Relaxed surfaces of Hf5BIr3 (P63/mcm)

Miller indices refer to the conventional cell with roughly a = 7.9 Å, c = 5.5 Å. A slab's termination, or an adsorbate's site, needn't be the most stable one. Unless it was free, the lattice is the bulk crystal's, which may come from another functional.

A (0001) slab (8 B, 40 Hf and 24 Ir atoms), relaxed in PBEsol with the first 30 atoms held:
72
Lattice="7.9784 0 0 0 13.819 0 0 0 26.0177" pbc="T T F"
Hf 1.926 0 11.632
Ir 4.691 0 11.632
Hf 7.015 1.668 11.632
Ir 1.644 2.847 11.632
Ir 5.633 4.062 11.632
Hf 3.026 5.242 11.632
Ir 0.701 6.91 11.632
Hf 5.915 6.91 11.632
Hf 3.026 8.577 11.632
Ir 5.633 9.757 11.632
Ir 1.644 10.972 11.632
Hf 7.015 12.151 11.632
B 0 0 13.009
Hf 3.989 2.303 13.009
Hf 0 4.606 13.009
B 3.989 6.91 13.009
Hf 0 9.213 13.009
Hf 3.989 11.516 13.009
Ir 3.288 0 14.386
Hf 6.052 0 14.386
Hf 0.963 1.668 14.386
Ir 6.334 2.847 14.386
Ir 2.345 4.062 14.386
Hf 4.952 5.242 14.386
Hf 2.063 6.91 14.386
Ir 7.277 6.91 14.386
Hf 4.952 8.577 14.386
Ir 2.345 9.757 14.386
Ir 6.334 10.972 14.386
Hf 0.963 12.151 14.386
Hf 3.927 2.346 7.383
Hf 7.878 4.458 7.407
Ir 6.278 2.79 8.666
Ir 2.298 3.978 8.732
Ir 3.229 0.196 8.923
Hf 1.07 12.214 8.914
Hf 6.04 0.104 8.96
Hf 0.978 1.656 8.996
Hf 4.894 5.157 8.964
Ir 7.072 6.668 8.977
Hf 5.359 8.828 9.015
Hf 1.702 6.573 9.102
B 3.293 8.112 9.059
Ir 6.514 11.257 9.13
Ir 2.354 9.864 9.255
B 3.963 6.984 10.028
Hf 4.056 11.672 10.039
Hf 0.038 9.182 10.064
Hf 4.004 2.351 10.207
Hf 7.861 4.421 10.212
B 7.971 13.794 10.188
B 3.996 6.884 15.83
Hf 7.963 9.26 15.81
Hf 4.106 11.33 15.806
B 0.026 0.074 15.99
Hf 3.951 2.273 15.953
Hf 7.912 4.762 15.979
Ir 1.636 2.954 16.763
Ir 5.454 4.347 16.888
Hf 2.287 13.483 16.916
B 0.696 1.203 16.959
Hf 6.608 1.918 17.003
Hf 3.011 8.566 17.022
Ir 4.895 13.578 17.041
Hf 2.919 5.305 17.104
Hf 5.928 7.013 17.058
Ir 0.761 7.105 17.095
Hf 7.073 12.066 17.053
Ir 1.692 10.887 17.286
Ir 5.69 9.7 17.351
Hf 0.062 9.256 18.634
Hf 4.09 11.367 18.611

A (0001) slab (4 B, 20 Hf and 12 Ir atoms), relaxed in PBEsol with the first 18 atoms held:
36
Lattice="7.9784 0 0 -3.9892 6.9095 0 0 0 24.6405" pbc="T T F"
B 0 0 10.254
Hf 3.989 2.303 10.254
Hf 0 4.606 10.254
Hf 1.926 0 11.632
Ir 4.691 0 11.632
Hf -0.963 1.668 11.632
Ir 1.644 2.847 11.632
Ir -2.345 4.062 11.632
Hf 3.026 5.242 11.632
B 0 0 13.009
Hf 3.989 2.303 13.009
Hf 0 4.606 13.009
Ir 3.288 0 14.386
Hf 6.052 0 14.386
Hf 0.963 1.668 14.386
Ir -1.644 2.847 14.386
Ir 2.345 4.062 14.386
Hf -3.026 5.242 14.386
Hf 3.989 2.303 7.463
Hf 0 4.606 7.463
B 0 0 8.158
Ir 3.253 0 8.746
Ir -1.627 2.818 8.746
Ir 2.362 4.092 8.746
Hf 5.923 0 9.048
Hf 1.028 1.78 9.048
Hf -2.962 5.13 9.048
B 0 0 15.822
Hf 3.989 2.303 15.915
Hf 0 4.606 15.915
Ir 4.843 0 16.878
Ir 1.568 2.715 16.878
Ir -2.422 4.194 16.878
Hf 1.976 0 16.988
Hf -0.988 1.712 16.988
Hf 3.001 5.198 16.988

A (10-12) slab (10 B, 50 Hf and 30 Ir atoms), relaxed in PBEsol with the first 32 atoms held:
90
Lattice="7.9784 0 0 0 14.8766 0 0 0 27.5681" pbc="T T F"
Hf 3.989 4.179 11.764
Hf 0 11.618 11.764
Hf 3.026 7.419 11.956
Hf 0.963 14.857 11.956
Ir 5.633 6.323 12.392
Ir 6.334 13.762 12.392
B 0 2.04 12.617
B 3.989 9.478 12.617
Ir 1.644 5.195 12.842
Ir 2.345 12.633 12.842
Hf 7.015 4.099 13.279
Hf 4.952 11.538 13.279
Hf 0 7.339 13.47
Hf 3.989 14.777 13.47
Hf 1.926 2.55 13.897
Ir 4.691 2.55 13.897
Hf 2.063 9.988 13.897
Ir 7.277 9.988 13.897
Hf 3.989 5.199 14.323
Hf 0 12.638 14.323
Hf 7.015 1.001 14.514
Hf 4.952 8.439 14.514
Ir 2.345 7.343 14.951
Ir 1.644 14.782 14.951
B 0 3.06 15.176
B 3.989 10.498 15.176
Ir 6.334 6.215 15.401
Ir 5.633 13.653 15.401
Hf 0.963 5.119 15.837
Hf 3.026 12.558 15.837
Hf 3.989 0.92 16.029
Hf 0 8.359 16.029
B 0.188 0.775 8.064
B 3.801 8.213 8.064
Hf 6.437 2.142 8.256
Ir 1.146 2.704 8.297
Hf 7.912 5.068 8.293
Hf 5.53 9.58 8.256
Ir 2.843 10.142 8.297
Hf 4.056 12.507 8.293
Hf 2.138 0.24 9.011
Ir 4.709 0.419 8.997
Hf 3.676 3.079 9.046
Hf 1.851 7.678 9.011
Ir 7.258 7.857 8.997
Hf 0.313 10.517 9.046
Hf 4.848 6.477 9.343
Hf 7.12 13.916 9.343
B 0.012 1.176 9.786
Ir 2.227 5.22 9.809
B 3.977 8.614 9.786
Ir 1.763 12.658 9.809
Ir 6.164 4.158 10.09
Ir 5.804 11.596 10.09
Hf 0.948 3.101 10.86
Hf 7.849 6.168 10.932
Hf 3.041 10.539 10.86
Hf 4.119 13.606 10.932
Ir 3.28 1.534 11.38
Hf 6.059 1.522 11.354
Ir 0.709 8.973 11.38
Hf 5.909 8.96 11.354
Hf 6.015 3.536 16.395
Hf 5.952 10.975 16.395
Ir 3.281 3.512 16.504
Ir 0.708 10.95 16.504
Hf 3.961 6.242 16.901
Hf 0.028 13.681 16.901
Hf 0.999 1.964 17.031
Hf 2.99 9.402 17.031
Ir 6.329 0.904 17.698
B 7.974 4.057 17.686
Ir 5.638 8.342 17.698
B 3.994 11.496 17.686
Ir 1.638 7.162 18.049
Ir 2.351 14.601 18.049
Hf 7.027 6.085 18.212
Hf 4.94 13.523 18.212
Hf 4.018 1.971 18.745
Hf 7.95 9.409 18.745
Hf 1.975 4.503 18.808
Ir 4.788 4.559 18.836
Hf 2.015 11.942 18.808
Ir 7.179 11.997 18.836
Hf 7.058 2.988 19.379
Hf 4.91 10.427 19.379
Hf 4.053 7.192 19.563
Hf 7.915 14.631 19.563
Ir 1.482 1.889 19.661
Ir 2.507 9.327 19.661

A (10-11) slab (12 B, 60 Hf and 36 Ir atoms), relaxed in PBEsol with the first 42 atoms held:
108
Lattice="9.6955 0 0 3.13 14.5436 0 0 0 27.9221" pbc="T T F"
B 1.565 0.707 11.807
Hf 3.932 0.719 11.844
Hf 8.893 0.694 11.77
Hf 5.61 7.966 11.77
B 7.978 7.978 11.807
Hf 10.345 7.99 11.844
Ir 5.842 5.211 12.506
Hf 3.13 5.79 12.525
Ir 12.255 12.482 12.506
Hf 9.543 13.062 12.525
Hf 1.555 2.815 12.884
Ir 10.113 5.335 12.884
Hf 7.968 10.087 12.884
Ir 6.83 12.607 12.884
Hf 7.978 3.601 13.243
Hf 4.695 10.873 13.243
Ir 6.618 1.184 13.263
Ir 3.335 8.456 13.263
Hf 7.968 6.917 13.924
Hf 4.685 14.189 13.924
B 3.13 1.413 13.961
Hf 4.705 3.181 13.998
B 9.543 8.685 13.961
Hf 11.118 10.452 13.998
Ir 9.337 1.642 14.659
Hf 4.695 6.496 14.679
Ir 6.055 8.914 14.659
Hf 11.108 13.768 14.679
Hf 4.705 0.011 15.038
Ir 2.56 4.763 15.038
Hf 11.118 7.283 15.038
Ir 8.973 12.035 15.038
Hf 9.543 4.308 15.397
Ir 6.83 4.887 15.417
Hf 6.26 11.58 15.397
Ir 3.548 12.159 15.417
Hf 2.328 2.107 16.078
B 4.695 2.12 16.115
Hf 8.74 9.379 16.078
B 11.108 9.391 16.115
Hf 7.062 2.132 16.152
Hf 3.78 9.403 16.152
Hf 1.79 0.192 7.592
Hf 7.365 6.446 7.809
Hf 9.616 4.215 8.091
Hf 5.84 11.877 8.152
Ir 2.613 3.856 8.36
Ir 9.194 11.147 8.47
B 3.675 13.057 8.494
Ir 3.359 10.987 8.631
Ir 7.024 3.98 8.681
Hf 4.642 2.259 8.753
Hf 10.981 9.253 8.776
Hf 8.067 1.515 8.868
Ir 9.739 6.823 8.895
Hf 4.755 8.73 8.856
Ir 6.901 14.33 9.068
B 3.21 14.48 9.24
B 6.338 7.275 9.536
Hf 4.81 5.459 9.666
Hf 7.961 9.069 9.704
Hf 11.179 12.748 9.696
Hf 1.592 1.923 9.85
Ir 6.26 0.272 10.305
Hf 1.521 5.152 10.311
Ir 2.94 7.529 10.353
Hf 7.891 12.259 10.354
Ir 5.803 10.611 10.516
Ir 9.114 3.324 10.644
Hf 4.7 13.21 10.748
Hf 7.977 5.878 10.762
Hf 6.324 2.867 11.095
Ir 3.74 3.448 11.114
Hf 3.002 10.144 11.082
Ir 10.093 10.65 11.105
Ir 8.933 6.65 16.809
Hf 6.349 7.231 16.827
Ir 5.71 13.991 16.817
Hf 12.801 14.497 16.841
Hf 4.696 4.22 17.16
Hf 11.103 11.432 17.174
Ir 3.558 6.774 17.278
Ir 10 14.03 17.407
Ir 9.733 2.569 17.569
Hf 1.456 4.946 17.611
Ir 6.413 9.826 17.617
Hf 7.912 12.382 17.568
Hf 11.081 8.175 18.072
Hf 4.712 1.029 18.218
Hf 4.624 11.894 18.226
Hf 7.863 4.639 18.256
B 6.334 2.823 18.386
B 2.897 10.161 18.682
Ir 8.902 10.311 18.855
Ir 2.934 3.275 19.027
Hf 1.692 0.845 19.146
Hf 7.918 1.368 19.066
Hf 4.606 8.583 19.054
Ir 5.649 6.118 19.241
Hf 8.03 7.838 19.169
Ir 12.444 13.654 19.291
B 12.127 11.585 19.428
Ir 6.609 13.494 19.452
Ir 10.06 6.241 19.562
Hf 3.057 5.883 19.831
Hf 9.963 12.765 19.77
Hf 5.308 3.652 20.113
Hf 10.883 9.906 20.33

A (11-22) slab (10 B, 50 Hf and 30 Ir atoms), relaxed in PBEsol:
90
Lattice="9.6955 0 0 0 13.819 0 0 0 25.5361" pbc="T T F"
Ir 0.414 0 7.874
Hf 4.987 1.622 7.923
Hf 4.987 12.197 7.923
Hf 1.549 2.423 8.05
Hf 1.549 11.396 8.05
B 6.686 0 8.072
Hf 6.505 4.629 8.103
Hf 6.505 9.19 8.103
Ir 9.226 4.177 8.293
Hf 4.229 6.91 8.307
Ir 9.226 9.642 8.293
Hf 9.342 6.91 8.464
Ir 3.939 4.011 8.561
Ir 3.939 9.808 8.561
Ir 3.005 0 8.655
B 2.008 6.91 8.812
Hf 8.16 1.659 8.97
Hf 8.16 12.16 8.97
Ir 6.751 6.91 9.513
Hf 1.716 5.001 9.963
Hf 1.716 8.818 9.963
Ir 5.959 2.841 10.174
Ir 5.959 10.978 10.174
B 3.153 6.91 10.253
Hf 3.235 2.073 10.441
Hf 3.235 11.746 10.441
Hf 0.779 0 10.509
Hf 5.821 0 10.543
Hf 8.019 4.632 10.535
Hf 8.019 9.187 10.535
B 8.166 0 10.674
Ir 0.606 2.739 10.69
Ir 0.606 11.08 10.69
Hf 4.828 5.291 11.044
Hf 4.828 8.528 11.044
Ir 9.436 6.91 11.249
Ir 3.575 0 12.196
Hf 8.118 1.701 12.259
Hf 8.118 12.118 12.259
Ir 2.73 4.089 12.538
Ir 2.73 9.73 12.538
Hf 2.461 6.91 12.608
B 0 0 12.768
Hf 4.848 2.446 12.768
Hf 0 4.586 12.768
B 4.848 6.91 12.768
Hf 0 9.233 12.768
Hf 4.848 11.374 12.768
Hf 7.234 6.91 12.928
Ir 6.966 4.089 12.999
Ir 6.966 9.73 12.999
Ir 6.12 0 13.34
Hf 1.577 1.701 13.277
Hf 1.577 12.118 13.277
Ir 0.259 6.91 14.287
Hf 4.868 5.291 14.492
Hf 4.868 8.528 14.492
Ir 9.089 2.739 14.846
Ir 9.089 11.08 14.846
B 1.53 0 14.862
Hf 3.875 0 14.993
Hf 8.917 0 15.027
Hf 1.676 4.632 15.001
Hf 1.676 9.187 15.001
Hf 6.461 2.073 15.095
Hf 6.461 11.746 15.095
B 6.542 6.91 15.283
Ir 3.737 2.841 15.362
Ir 3.737 10.978 15.362
Hf 7.979 5.001 15.573
Hf 7.979 8.818 15.573
Ir 2.944 6.91 16.023
Hf 1.536 1.659 16.566
Hf 1.536 12.16 16.566
B 7.687 6.91 16.724
Ir 6.691 0 16.881
Ir 5.756 4.011 16.976
Ir 5.756 9.808 16.976
Hf 0.354 6.91 17.072
Ir 0.469 4.177 17.243
Hf 5.467 6.91 17.23
Ir 0.469 9.642 17.243
Hf 3.191 4.629 17.433
Hf 3.191 9.19 17.433
B 3.009 0 17.464
Hf 8.147 2.423 17.486
Hf 8.147 11.396 17.486
Hf 4.708 1.622 17.613
Hf 4.708 12.197 17.613
Ir 9.281 0 17.662

A (11-21) slab (8 B, 40 Hf and 24 Ir atoms), relaxed in PBEsol with the first 26 atoms held:
72
Lattice="9.6955 0 0 -0.1527 9.6943 0 0 0 27.0885" pbc="T T F"
Hf 3.14 3.19 11.622
Ir 5.053 1.074 11.851
Ir 0.995 5.069 11.851
Ir 5.265 5.349 12.135
B 1.565 1.59 12.374
Hf 7.978 4.821 12.374
Hf 4.695 8.053 12.374
Ir 7.407 7.525 12.614
Ir 7.772 2.105 12.898
Ir 1.983 7.805 12.898
Hf 9.533 9.684 13.126
Hf 3.14 0.812 13.962
Hf 0.763 3.152 13.962
B 3.13 3.18 13.99
Hf 5.497 3.207 14.018
Hf 3.12 5.547 14.018
Hf 9.543 6.411 13.99
Hf 6.26 9.643 13.99
Hf 6.27 6.37 14.853
Ir 8.183 4.254 15.082
Ir 4.125 8.249 15.082
Ir 8.395 8.529 15.366
Hf 7.978 1.538 15.605
B 4.695 4.77 15.605
Hf 1.412 8.001 15.605
Ir 0.995 1.011 15.845
Hf 9.487 3.068 7.536
Hf 2.918 9.534 7.536
Hf 9.185 6.463 7.771
B 6.835 6.943 7.752
Hf 6.318 9.285 7.771
Hf 6.683 4.5 7.851
Hf 4.394 6.753 7.851
Ir 1.887 1.917 8.644
Ir 7.496 1.948 8.622
Ir 1.83 7.526 8.622
Hf 9.53 9.681 8.566
B 7.888 8.013 8.813
Hf 4.55 1.985 8.959
Hf 1.913 4.581 8.959
Ir 4.557 4.629 9.441
Ir 8.767 4.644 9.58
Ir 4.506 8.839 9.58
Hf 6.484 6.587 10.094
Hf 9.563 7.333 10.74
Hf 7.181 9.677 10.74
B 0.018 0.018 10.813
Hf 2.386 0.041 10.811
Hf 0.003 2.386 10.811
Hf 6.403 3.145 10.799
Hf 3.044 6.452 10.799
Ir 5.161 1.318 16.209
Ir 1.237 5.181 16.209
Hf 3.11 3.159 16.422
B 7.402 7.519 16.709
Hf 6.292 3.932 17.148
Hf 3.832 6.353 17.148
B 6.317 6.417 17.213
Hf 2.931 0.079 17.438
Hf 0.032 2.932 17.438
Hf 8.759 5.918 17.499
Hf 5.78 8.851 17.499
Hf 9.118 9.263 17.862
Ir 7.409 1.544 18.195
Ir 1.427 7.432 18.195
Ir 2.214 2.249 18.801
Ir 4.205 4.272 18.908
Hf 4.868 1.714 18.988
Hf 1.637 4.895 18.988
Ir 8.05 4.08 19.155
Ir 3.953 8.113 19.155
Hf 5.995 6.09 19.402

A (21-31) slab (10 B, 50 Hf and 30 Ir atoms), relaxed in PBEsol with the first 28 atoms held:
90
Lattice="9.6955 0 0 2.9774 13.2733 0 0 0 26.4165" pbc="T T F"
Hf 6.27 7.175 11.101
Ir 5.113 11.961 11.215
Hf 11.108 8.94 11.433
Hf 3.14 1.567 11.589
Hf 6.413 0.736 11.826
Ir 8.183 5.178 11.837
B 4.695 5.806 12.22
Ir 10.902 6.433 12.602
Hf 2.977 10.875 12.613
Hf 6.25 10.044 12.85
Hf 7.978 2.672 13.006
Ir 7.255 12.924 13.224
Hf 3.12 4.437 13.339
Ir 0.995 2.218 13.367
Hf 3.893 7.708 13.379
B 6.26 7.741 13.4
Hf 8.628 7.774 13.42
Ir 11.525 13.264 13.432
Hf 9.4 11.045 13.46
Ir 5.265 2.558 13.575
Hf 4.542 12.811 13.793
Hf 6.27 5.438 13.949
Hf 9.543 4.607 14.186
Ir 11.313 9.049 14.197
B 7.825 9.676 14.579
Hf 3.13 1.473 14.973
Ir 4.337 10.304 14.962
Hf 6.403 0.642 15.21
B 11.589 11.897 7.795
Hf 6.003 3.036 7.946
Ir 7.814 11.996 8.161
B 2.962 13.071 8.169
Hf 9.693 2.194 8.309
Hf 4.47 7.863 8.362
Ir 7.135 7.491 8.531
Hf 9.785 10.231 8.645
Ir 10.74 5.414 8.743
Hf 2.371 0.04 8.841
Hf 7.183 0.026 8.846
Ir 5.324 5.369 8.808
Hf 3.036 3.529 8.894
Ir 1.899 8.168 8.956
Hf 8.014 4.925 9.113
Hf 6.538 9.874 9.343
Ir 4.886 1.358 9.442
Hf 3.105 10.885 9.413
B 1.597 1.964 9.815
Ir 7.714 2.46 9.936
Hf 9.321 7.202 10.128
Hf 3.037 6.226 10.559
Hf 7.747 12.082 10.686
Ir 4.294 9.005 10.772
Hf 9.721 0.546 10.99
Hf 10.457 3.93 10.975
Ir 10.598 11.669 11.013
B 3.149 3.915 11.11
Hf 5.506 3.921 11.055
Ir 8.501 9.52 11.126
Hf 11.063 6.59 15.326
Ir 4.068 6.012 15.647
Hf 6.254 8.294 15.742
Hf 7.019 11.56 15.75
B 9.381 11.588 15.7
Hf 9.505 1.661 15.815
Ir 7.49 3.63 15.762
Hf 11.766 11.551 15.824
Ir 1.931 3.843 15.857
Hf 4.801 3.416 16.087
Ir 8.307 6.465 16.088
Hf 9.468 9.274 16.245
Hf 3.128 8.386 16.578
Ir 4.811 12.968 16.799
B 7.919 0.217 16.989
Ir 4.586 0.914 17.36
Hf 9.514 4.491 17.455
Hf 6.143 5.525 17.472
Ir 10.627 7.321 17.841
Hf 4.514 10.507 17.772
Hf 2.198 2.238 17.936
Hf 9.448 11.948 17.912
Hf 7.155 2.136 17.989
Hf 3.008 5.488 17.979
Ir 7.164 10.116 18.02
Ir 11.457 10.07 18.081
Ir 5.328 7.887 18.203
B 9.524 2.258 18.355
Hf 8.053 7.655 18.468
Hf 12.54 13.224 18.465
Ir 4.657 3.503 18.607
Hf 6.464 12.489 18.836

A (20-21) slab (8 B, 40 Hf and 24 Ir atoms), relaxed in PBEsol with the first 27 atoms held:
72
Lattice="7.9784 0 0 3.9892 13.005 0 0 0 26.4901" pbc="T T F"
Hf 7.015 0.281 11.108
Ir 3.288 3.5 11.159
Hf 6.052 3.5 11.159
Hf 7.015 6.72 11.209
Hf 3.989 8.224 11.402
Ir 6.334 9.68 11.673
B 7.978 4.667 11.89
Ir 5.633 12.659 12.107
Hf 3.989 1.11 12.378
Hf 0.963 2.614 12.572
Hf 1.926 5.834 12.622
Ir 4.691 5.834 12.622
Hf 8.941 9.053 12.672
Hf 3.989 10.558 12.866
Ir 9.622 12.014 13.136
B 7.978 7.001 13.354
Ir 6.334 1.987 13.571
Hf 3.989 3.443 13.841
Hf 7.015 4.948 14.035
Ir 3.288 8.167 14.085
Hf 6.052 8.167 14.085
Hf 7.015 11.387 14.136
Hf 3.989 12.891 14.329
Ir 2.345 1.342 14.6
B 7.978 9.334 14.817
Ir 1.644 4.321 15.034
Hf 3.989 5.777 15.305
B 3.853 11.258 7.839
Ir 2.333 5.786 7.997
Hf 7.693 6.617 8.116
Hf 3.166 8.899 8.349
Hf 3.783 3.379 8.425
B 4.12 12.81 8.425
Hf 6.968 1.973 8.5
Ir 7.05 11.946 8.494
Hf 9.74 11.958 8.458
Ir 6.222 4.588 8.745
Ir 5.576 8.123 9.2
Hf 7.88 9.408 9.335
Ir 4.67 1.226 9.606
Hf 1.841 1.086 9.795
Hf 9.013 4.429 9.809
Hf 4.194 5.918 9.778
Hf 4.993 10.945 9.788
Ir 9.524 7.455 10.047
B 8.008 2.363 10.442
Ir 10.255 10.348 10.566
Hf 7.936 11.747 10.935
Hf 8.984 7.246 15.46
Hf 9.948 10.488 15.514
Hf 4.922 0.683 15.565
Ir 4.703 10.491 15.705
Hf 7.944 2.258 15.763
B 7.952 11.571 16.25
Ir 5.626 3.73 16.314
Ir 6.514 6.572 16.558
Hf 3.841 8.114 16.9
Hf 6.943 9.537 16.894
Hf 6.097 12.859 16.89
Hf 3.006 2.978 17.009
Ir 11.279 12.77 17.097
Hf 8.095 4.547 17.385
Ir 2.427 5.847 17.532
Ir 9.749 9.338 17.929
B 3.929 0.965 17.961
Ir 0.78 2.005 18.166
Hf 6.018 1.962 18.224
Hf 8.999 11.923 18.191
Hf 4.96 5.526 18.308
Hf 4.152 10.63 18.352
Hf 8.254 7.315 18.573
Ir 5.669 8.183 18.768

A (21-30) slab (8 B, 40 Hf and 24 Ir atoms), relaxed in PBEsol with the first 30 atoms held:
72
Lattice="5.5088 0 0 0 21.1089 0 0 0 24.9871" pbc="T T F"
Ir 4.132 17.563 10.571
Ir 4.132 0.621 10.729
Hf 4.132 9.359 10.742
Hf 4.132 14.714 10.832
Hf 0 3.016 10.982
Hf 2.754 3.016 10.982
Ir 1.377 10.646 11.188
Hf 4.132 6.083 11.372
Hf 1.377 16.534 11.462
Ir 4.132 11.971 11.647
Hf 0 19.601 11.853
Hf 2.754 19.601 11.853
Hf 1.377 7.903 12.003
Ir 1.377 0.886 12.106
Hf 1.377 13.258 12.093
Ir 1.377 5.053 12.264
B 0 15.078 12.723
B 2.754 15.078 12.723
Ir 4.132 3.993 13.182
Ir 4.132 8.16 13.34
Hf 4.132 1.144 13.443
Hf 4.132 16.898 13.354
Hf 0 10.554 13.594
Hf 2.754 10.554 13.594
Ir 1.377 18.185 13.799
Hf 4.132 13.622 13.984
Hf 1.377 2.964 14.074
Ir 4.132 19.51 14.258
Hf 0 6.031 14.464
Hf 2.754 6.031 14.464
Hf 4.132 2.945 7.443
Ir 4.132 9.998 8.21
Ir 4.132 14.241 8.274
Ir 1.377 2.665 8.53
Hf 4.132 7.278 8.476
Hf 2.764 16.548 8.518
Hf 5.499 16.548 8.518
B 3.275 1.234 8.694
B 4.988 1.234 8.694
Hf 1.377 9.263 8.848
Hf 4.132 19.804 8.897
Ir 4.132 4.694 9.115
Hf 2.76 12.115 9.256
Hf 5.504 12.115 9.256
Hf 1.377 5.415 9.407
Ir 1.377 14.471 9.411
Hf 1.377 0.156 9.509
Ir 1.377 18.659 9.595
B 0.415 7.496 9.94
B 2.339 7.496 9.94
Hf 1.377 15.522 14.633
Hf 1.377 20.834 14.707
Ir 1.377 12.637 14.918
Ir 1.377 8.487 15.01
B 2.871 1.557 15.411
B 5.392 1.557 15.411
Hf 4.132 3.463 15.907
Hf 4.132 8.669 15.949
Ir 4.132 11.441 15.938
Ir 4.132 15.735 16.022
Hf 0.008 18.099 16.214
Hf 2.747 18.099 16.214
Ir 1.377 4.489 16.375
Hf 1.377 10.64 16.503
Hf 4.132 21.054 16.469
Ir 4.132 6.155 16.81
Hf 0.001 13.679 16.939
Hf 2.753 13.679 16.939
Hf 1.377 1.865 17.076
Hf 1.377 6.927 17.125
Ir 1.377 15.977 17.201
Ir 1.377 20.21 17.23
